Relaxed surfaces of K2HgGeTe4 (I-42m)

Miller indices refer to the conventional cell with roughly a = 8.5 Å, c = 7.2 Å. A slab's termination, or an adsorbate's site, needn't be the most stable one. Unless it was free, the lattice is the bulk crystal's, which may come from another functional.

A (110) slab (3 Ge, 3 Hg, 6 K and 12 Te atoms), relaxed in r2SCAN:
24
Lattice="7.1109 0 0 -3.3584 6.2678 0 0 0 33.8632" pbc="T T F"
K -0.542 4.657 8.186
Te 0.836 1.347 8.73
Ge 7.09 0.015 10.821
Hg 1.869 3.128 10.801
Te 4.645 3.833 10.845
Te 1.151 5.945 10.854
Te 0.82 1.427 12.859
K 4.485 1.573 13.893
K -0.769 4.72 13.88
Te 2.682 4.523 14.875
Te 2.779 0.683 16.932
Te -0.745 2.798 16.932
Ge 1.853 3.133 16.932
Hg 3.723 6.266 16.932
Te 2.682 4.523 18.988
K 4.485 1.573 19.97
K -0.769 4.72 19.984
Te 0.82 1.427 21.004
Ge 7.09 0.015 23.042
Te 4.645 3.833 23.018
Te 1.151 5.945 23.01
Hg 1.869 3.128 23.062
Te 0.836 1.347 25.133
K -0.542 4.657 25.677

A (110) slab (3 Ge, 3 Hg, 6 K and 12 Te atoms), relaxed in r2SCAN with the first 8 atoms held:
24
Lattice="7.1109 0 0 -3.3584 6.2678 0 0 0 31.8067" pbc="T T F"
Te 0.834 1.393 13.881
K 4.494 1.567 14.875
K -0.741 4.701 14.875
Te 2.71 4.527 15.869
Hg 0 0 17.926
Te 2.807 0.685 17.926
Te -0.722 2.797 17.926
Ge 1.876 3.134 17.926
Te 3.297 5.507 7.787
K 4.216 1.972 8.936
K -0.253 4.648 8.936
Te 0.706 1.18 9.372
Te 4.793 3.75 11.832
Te 1.042 5.996 11.832
Ge 3.74 6.247 11.757
Hg 2.036 3.401 12.452
Te 2.718 4.54 19.959
K 4.464 1.528 21.053
K -0.761 4.657 21.053
Te 0.801 1.337 21.985
Hg 2.017 3.37 23.396
Te 4.706 3.718 24.049
Te 1.054 5.904 24.049
Ge 3.707 6.192 24.149

A (100) slab (3 Ge, 3 Hg, 6 K and 12 Te atoms), relaxed in r2SCAN:
24
Lattice="7.3052 0 0 0 8.6282 0 0 0 27.0965" pbc="T T F"
Te 2.087 1.487 7.74
Te 5.218 7.141 7.74
Hg 0 0 8.931
Ge 3.653 0 9.21
K 0 4.314 9.28
K 3.653 4.314 9.551
Te 5.326 1.429 10.631
Te 1.979 7.199 10.631
Te 1.616 2.843 12.111
Te 5.689 5.785 12.111
K 0 0 13.548
K 3.653 0 13.548
Ge 0 4.314 13.548
Hg 3.653 4.314 13.548
Te 5.689 2.843 14.986
Te 1.616 5.785 14.986
Te 1.979 1.429 16.465
Te 5.326 7.199 16.465
K 3.653 4.314 17.545
K 0 4.314 17.816
Ge 3.653 0 17.887
Hg 0 0 18.165
Te 5.218 1.487 19.357
Te 2.087 7.141 19.357

A (211) slab (4 Ge, 4 Hg, 8 K and 16 Te atoms), relaxed in r2SCAN with the first 16 atoms held:
32
Lattice="7.1109 0 0 -1.4822 11.2078 0 0 0 27.5017" pbc="T T F"
Ge 0 3.321 11.192
K -0.741 8.925 11.192
Te 4.513 3.039 11.375
Te 2.71 9.32 12.121
Te 0.834 5.609 12.159
Te 0.931 1.267 12.525
Hg 5.235 0.692 12.898
K 4.494 6.296 12.898
K 2.617 3.667 14.604
Ge 1.876 9.271 14.604
Te -0.722 8.989 14.787
Te 6.069 4.062 15.532
Te 4.192 0.351 15.571
Te 2.807 7.217 15.937
K 0.741 1.038 16.31
Hg 0 6.642 16.31
K 4.514 3.364 7.873
Te 1.038 8.313 7.923
Ge 3.474 8.753 8.384
Te 4.549 10.97 8.398
Te 0.823 3.341 8.665
Te 4.618 6.626 9.117
Hg 1.672 5.989 9.486
K 2.713 0.392 9.676
Ge 5.2 4.058 18.025
K 4.524 9.58 18.078
Te 2.652 3.634 18.177
Te 5.935 6.398 18.941
Te 0.9 9.947 18.872
Hg 3.751 1.001 19.154
Te 6.277 2.133 19.389
K 2.228 6.737 19.645

A (312) slab (5 Ge, 5 Hg, 10 K and 20 Te atoms), relaxed in r2SCAN with the first 14 atoms held:
40
Lattice="7.1109 0 0 0.394 17.4938 0 0 0 26.4896" pbc="T T F"
Te 4.513 4.014 11.294
Te 0.834 6.688 11.561
K 4.494 7.506 12.152
K 1.135 16.253 12.152
Te 0.931 2.501 12.767
Te 4.586 16.822 12.986
Hg 5.235 2.01 13.245
Ge 1.876 10.757 13.245
Te 6.389 10.516 13.48
Te 2.71 13.189 13.747
K 2.617 5.26 14.338
K 6.37 14.007 14.338
Te 2.807 9.002 14.953
Te 6.069 5.829 15.172
K 4.747 4.217 7.689
Te 4.393 7.576 8.055
Te 0.938 3.836 8.641
Te 6.111 0.142 9.134
Te 3.002 14.97 9.084
Hg 2.329 6.391 9.183
Ge 5.433 15.45 9.504
K 6.36 9.936 9.717
K 2.761 1.084 10.015
Te 6.55 13.475 10.604
Te 2.664 10.229 10.824
Hg 3.584 12.949 11.039
Ge 7.123 4.251 11.054
Hg 7.145 8.568 15.387
Ge 3.752 17.253 15.441
Te 1.19 16.89 15.694
Te 4.113 2.23 15.892
K 0.496 2.682 16.568
K 4.491 11.824 16.575
Ge 4.842 6.7 17.211
Hg 2.201 14.519 17.159
Te 4.784 15.608 17.161
Te 0.84 12.241 17.438
Te 2.684 5.87 17.994
Te 5.9 8.81 18.105
K 2.242 9.314 18.62
